Relaxed surfaces of Fe5GeB2 (I4/mcm)

Miller indices refer to the conventional cell with roughly a = 5.6 Å, c = 10.5 Å. A slab's termination, or an adsorbate's site, needn't be the most stable one. Unless it was free, the lattice is the bulk crystal's, which may come from another functional.

A (100) slab (16 B, 40 Fe and 8 Ge atoms, net moment 83 μB), relaxed in RPBE:
64
Lattice="5.6021 0 0 0 10.6802 0 0 0 24.4361" pbc="T T F"
Fe 0.697 1.538 7.356
Fe 4.905 3.802 7.356
Fe 4.905 6.878 7.356
Fe 0.697 9.142 7.356
B 4.951 0 7.532
B 0.651 5.34 7.532
Ge 2.801 2.67 7.594
Ge 2.801 8.01 7.594
Fe 2.798 0 7.952
Fe 2.804 5.34 7.952
B 0.676 0 8.761
B 4.926 5.34 8.761
Fe 4.548 1.426 9.002
Fe 1.054 3.914 9.002
Fe 1.054 6.766 9.002
Fe 4.548 9.254 9.002
Fe 1.904 1.459 9.818
Fe 3.698 3.881 9.818
Fe 3.698 6.8 9.818
Fe 1.904 9.221 9.818
B 3.441 0 10.169
B 2.161 5.34 10.169
Fe 0.015 0 10.818
Ge 0 2.67 10.83
Fe 5.587 5.34 10.818
Ge 0 8.01 10.83
B 2.129 0 11.477
B 3.473 5.34 11.477
Fe 3.744 1.399 11.759
Fe 1.858 3.941 11.759
Fe 1.858 6.739 11.759
Fe 3.744 9.282 11.759
Fe 0.943 1.399 12.678
Fe 4.659 3.941 12.678
Fe 4.659 6.739 12.678
Fe 0.943 9.282 12.678
B 4.93 0 12.959
B 0.672 5.34 12.959
Fe 2.816 0 13.618
Ge 2.801 2.67 13.606
Fe 2.786 5.34 13.618
Ge 2.801 8.01 13.606
B 0.64 0 14.267
B 4.963 5.34 14.267
Fe 4.705 1.459 14.618
Fe 0.897 3.881 14.618
Fe 0.897 6.8 14.618
Fe 4.705 9.221 14.618
Fe 1.747 1.426 15.434
Fe 3.855 3.914 15.434
Fe 3.855 6.766 15.434
Fe 1.747 9.254 15.434
B 3.477 0 15.675
B 2.125 5.34 15.675
Fe 5.599 0 16.484
Fe 0.003 5.34 16.484
Ge 0 2.67 16.842
Ge 0 8.01 16.842
B 2.15 0 16.905
B 3.452 5.34 16.905
Fe 3.499 1.538 17.08
Fe 2.104 3.802 17.08
Fe 2.104 6.878 17.08
Fe 3.499 9.142 17.08

A (100) slab with F added as an adsorbate (32 B, 1 F, 80 Fe and 16 Ge atoms, net moment 166.3 μB), relaxed in RPBE with the first 64 atoms held:
129
Lattice="-11.2042 0 0 -5.6021 -10.6802 0 0 0 24.4361" pbc="T T F"
Fe -10.507 -9.142 6.106
Fe -4.905 -9.142 6.106
Fe -11.902 -6.878 6.106
Fe -6.3 -6.878 6.106
Fe -11.902 -3.802 6.106
Fe -6.3 -3.802 6.106
Fe -10.507 -1.538 6.106
Fe -4.905 -1.538 6.106
Ge -14.005 -8.01 6.344
Ge -8.403 -8.01 6.344
B -10.553 -5.34 6.282
B -4.951 -5.34 6.282
Ge -8.403 -2.67 6.344
Ge -2.801 -2.67 6.344
B -6.253 0 6.282
B -0.651 0 6.282
Fe -14.002 -5.34 6.702
Fe -8.4 -5.34 6.702
Fe -8.406 0 6.702
Fe -2.804 0 6.702
B -11.88 -5.34 7.511
B -6.278 -5.34 7.511
B -10.529 0 7.511
B -4.926 0 7.511
Fe -12.259 -9.254 7.752
Fe -6.656 -9.254 7.752
Fe -10.15 -6.766 7.752
Fe -4.548 -6.766 7.752
Fe -10.15 -3.914 7.752
Fe -4.548 -3.914 7.752
Fe -6.656 -1.426 7.752
Fe -1.054 -1.426 7.752
Fe -14.902 -9.221 8.568
Fe -9.3 -9.221 8.568
Fe -13.109 -6.8 8.568
Fe -7.506 -6.8 8.568
Fe -13.109 -3.881 8.568
Fe -7.506 -3.881 8.568
Fe -9.3 -1.459 8.568
Fe -3.698 -1.459 8.568
B -9.043 -5.34 8.919
B -3.441 -5.34 8.919
B -7.764 0 8.919
B -2.161 0 8.919
Ge -11.204 -8.01 9.58
Ge -5.602 -8.01 9.58
Fe -11.219 -5.34 9.568
Fe -5.617 -5.34 9.568
Ge -11.204 -2.67 9.58
Ge -5.602 -2.67 9.58
Fe -11.189 0 9.568
Fe -5.587 0 9.568
B -13.333 -5.34 10.227
B -7.731 -5.34 10.227
B -9.075 0 10.227
B -3.473 0 10.227
Fe -13.062 -9.282 10.509
Fe -7.46 -9.282 10.509
Fe -9.346 -6.739 10.509
Fe -3.744 -6.739 10.509
Fe -9.346 -3.941 10.509
Fe -3.744 -3.941 10.509
Fe -7.46 -1.399 10.509
Fe -1.858 -1.399 10.509
Fe -15.858 -9.282 11.424
Fe -10.266 -9.279 11.434
Fe -12.153 -6.738 11.424
Fe -6.54 -6.741 11.434
Fe -12.151 -3.94 11.423
Fe -6.541 -3.943 11.429
Fe -10.257 -1.4 11.423
Fe -4.663 -1.398 11.429
B -11.877 -10.678 11.716
B -10.536 -5.338 11.707
B -4.929 -5.342 11.716
B -0.668 -0.002 11.707
Ge -14.005 -8.01 12.361
Ge -8.403 -8.01 12.36
Fe -8.417 -5.339 12.367
Fe -2.82 -5.332 12.371
Ge -8.398 -2.676 12.355
Ge -2.807 -2.664 12.355
Fe -8.384 -0.008 12.371
Fe -2.787 -0.001 12.367
B -16.159 -10.678 13.016
B -10.567 -10.679 13.022
B -11.851 -5.342 13.016
B -6.24 -5.341 13.022
Fe -12.119 -9.24 13.386
Fe -6.499 -9.227 13.35
Fe -10.307 -6.793 13.35
Fe -4.687 -6.781 13.386
Fe -10.314 -3.879 13.368
Fe -4.71 -3.874 13.374
Fe -6.494 -1.466 13.374
Fe -0.89 -1.461 13.368
Fe -15.02 -9.279 14.186
Fe -9.456 -9.259 14.192
Fe -7.35 -6.762 14.192
Fe -12.99 -6.741 14.186
Fe -12.947 -3.889 14.171
Fe -7.347 -3.917 14.191
Fe -9.461 -1.451 14.171
Fe -3.857 -1.423 14.191
B -13.332 -10.679 14.447
B -7.722 -10.677 14.421
B -9.085 -5.343 14.421
B -3.475 -5.342 14.447
Fe -5.598 -10.669 15.23
Fe -11.209 -5.352 15.23
Fe -11.221 -10.67 15.254
Fe -5.585 -5.35 15.254
Ge -11.227 -8.013 15.512
Ge -5.58 -8.007 15.512
B -13.324 -5.296 15.641
Ge -11.204 -2.67 15.597
Ge -5.602 -2.67 15.597
B -9.085 -0.044 15.641
B -9.047 -10.675 15.654
B -7.76 -5.345 15.654
Fe -7.688 -9.14 15.831
Fe -9.118 -6.88 15.831
Fe -9.112 -3.812 15.831
Fe -3.505 -3.794 15.831
Fe -7.7 -1.546 15.831
Fe -2.092 -1.529 15.831
Fe -13.31 -9.239 16.029
Fe -14.7 -6.782 16.029
F -14.007 -8.011 17.419

A (100) slab (32 B, 80 Fe and 16 Ge atoms, net moment 165.7 μB), relaxed in RPBE with the first 64 atoms held:
128
Lattice="-11.2042 0 0 -5.6021 -10.6802 0 0 0 24.4361" pbc="T T F"
Fe -10.507 -9.142 6.106
Fe -4.905 -9.142 6.106
Fe -11.902 -6.878 6.106
Fe -6.3 -6.878 6.106
Fe -11.902 -3.802 6.106
Fe -6.3 -3.802 6.106
Fe -10.507 -1.538 6.106
Fe -4.905 -1.538 6.106
Ge -14.005 -8.01 6.344
Ge -8.403 -8.01 6.344
B -10.553 -5.34 6.282
B -4.951 -5.34 6.282
Ge -8.403 -2.67 6.344
Ge -2.801 -2.67 6.344
B -6.253 0 6.282
B -0.651 0 6.282
Fe -14.002 -5.34 6.702
Fe -8.4 -5.34 6.702
Fe -8.406 0 6.702
Fe -2.804 0 6.702
B -11.88 -5.34 7.511
B -6.278 -5.34 7.511
B -10.529 0 7.511
B -4.926 0 7.511
Fe -12.259 -9.254 7.752
Fe -6.656 -9.254 7.752
Fe -10.15 -6.766 7.752
Fe -4.548 -6.766 7.752
Fe -10.15 -3.914 7.752
Fe -4.548 -3.914 7.752
Fe -6.656 -1.426 7.752
Fe -1.054 -1.426 7.752
Fe -14.902 -9.221 8.568
Fe -9.3 -9.221 8.568
Fe -13.109 -6.8 8.568
Fe -7.506 -6.8 8.568
Fe -13.109 -3.881 8.568
Fe -7.506 -3.881 8.568
Fe -9.3 -1.459 8.568
Fe -3.698 -1.459 8.568
B -9.043 -5.34 8.919
B -3.441 -5.34 8.919
B -7.764 0 8.919
B -2.161 0 8.919
Ge -11.204 -8.01 9.58
Ge -5.602 -8.01 9.58
Fe -11.219 -5.34 9.568
Fe -5.617 -5.34 9.568
Ge -11.204 -2.67 9.58
Ge -5.602 -2.67 9.58
Fe -11.189 0 9.568
Fe -5.587 0 9.568
B -13.333 -5.34 10.227
B -7.731 -5.34 10.227
B -9.075 0 10.227
B -3.473 0 10.227
Fe -13.062 -9.282 10.509
Fe -7.46 -9.282 10.509
Fe -9.346 -6.739 10.509
Fe -3.744 -6.739 10.509
Fe -9.346 -3.941 10.509
Fe -3.744 -3.941 10.509
Fe -7.46 -1.399 10.509
Fe -1.858 -1.399 10.509
Fe -15.862 -9.281 11.429
Fe -10.263 -9.281 11.43
Fe -12.149 -6.74 11.429
Fe -6.544 -6.74 11.43
Fe -12.148 -3.942 11.427
Fe -6.545 -3.942 11.428
Fe -10.261 -1.399 11.427
Fe -4.659 -1.398 11.428
B -10.532 -5.341 11.709
B -4.931 -5.34 11.711
B -6.274 -0.001 11.711
B -0.672 0.001 11.709
Fe -8.389 -10.679 12.368
Ge -14.005 -8.01 12.355
Ge -8.403 -8.01 12.357
Fe -8.417 -5.341 12.368
Fe -2.816 -5.338 12.37
Ge -8.403 -2.671 12.357
Ge -2.801 -2.669 12.357
Fe -8.388 -0.003 12.37
B -11.844 -5.34 13.018
B -6.241 -5.34 13.021
B -10.564 0 13.018
B -4.963 0 13.021
Fe -12.106 -9.227 13.372
Fe -6.497 -9.22 13.369
Fe -10.31 -6.801 13.369
Fe -4.7 -6.793 13.372
Fe -10.31 -3.878 13.369
Fe -4.709 -3.875 13.368
Fe -6.496 -1.465 13.368
Fe -0.895 -1.462 13.369
Fe -15.054 -9.256 14.187
Fe -9.46 -9.253 14.188
Fe -12.956 -6.764 14.187
Fe -7.346 -6.767 14.188
Fe -12.951 -3.911 14.184
Fe -7.351 -3.914 14.188
Fe -9.458 -1.429 14.184
Fe -3.853 -1.426 14.188
B -7.729 -10.677 14.421
B -9.078 -5.343 14.421
B -3.475 -5.333 14.424
B -7.73 -0.008 14.424
Fe -11.198 -5.341 15.232
Fe -5.595 -5.337 15.238
Fe -5.609 -0.003 15.238
Fe -0.006 0.001 15.232
Ge -11.212 -8.009 15.596
Ge -5.594 -8.012 15.596
Ge -11.204 -2.67 15.592
Ge -5.602 -2.67 15.594
B -9.055 -10.676 15.654
B -13.349 -5.328 15.656
B -7.751 -5.345 15.654
B -9.059 -0.012 15.656
Fe -13.31 -9.159 15.842
Fe -7.701 -9.143 15.831
Fe -14.7 -6.862 15.842
Fe -9.105 -6.877 15.831
Fe -9.11 -3.818 15.833
Fe -3.5 -3.801 15.828
Fe -7.704 -1.539 15.827
Fe -2.094 -1.522 15.833
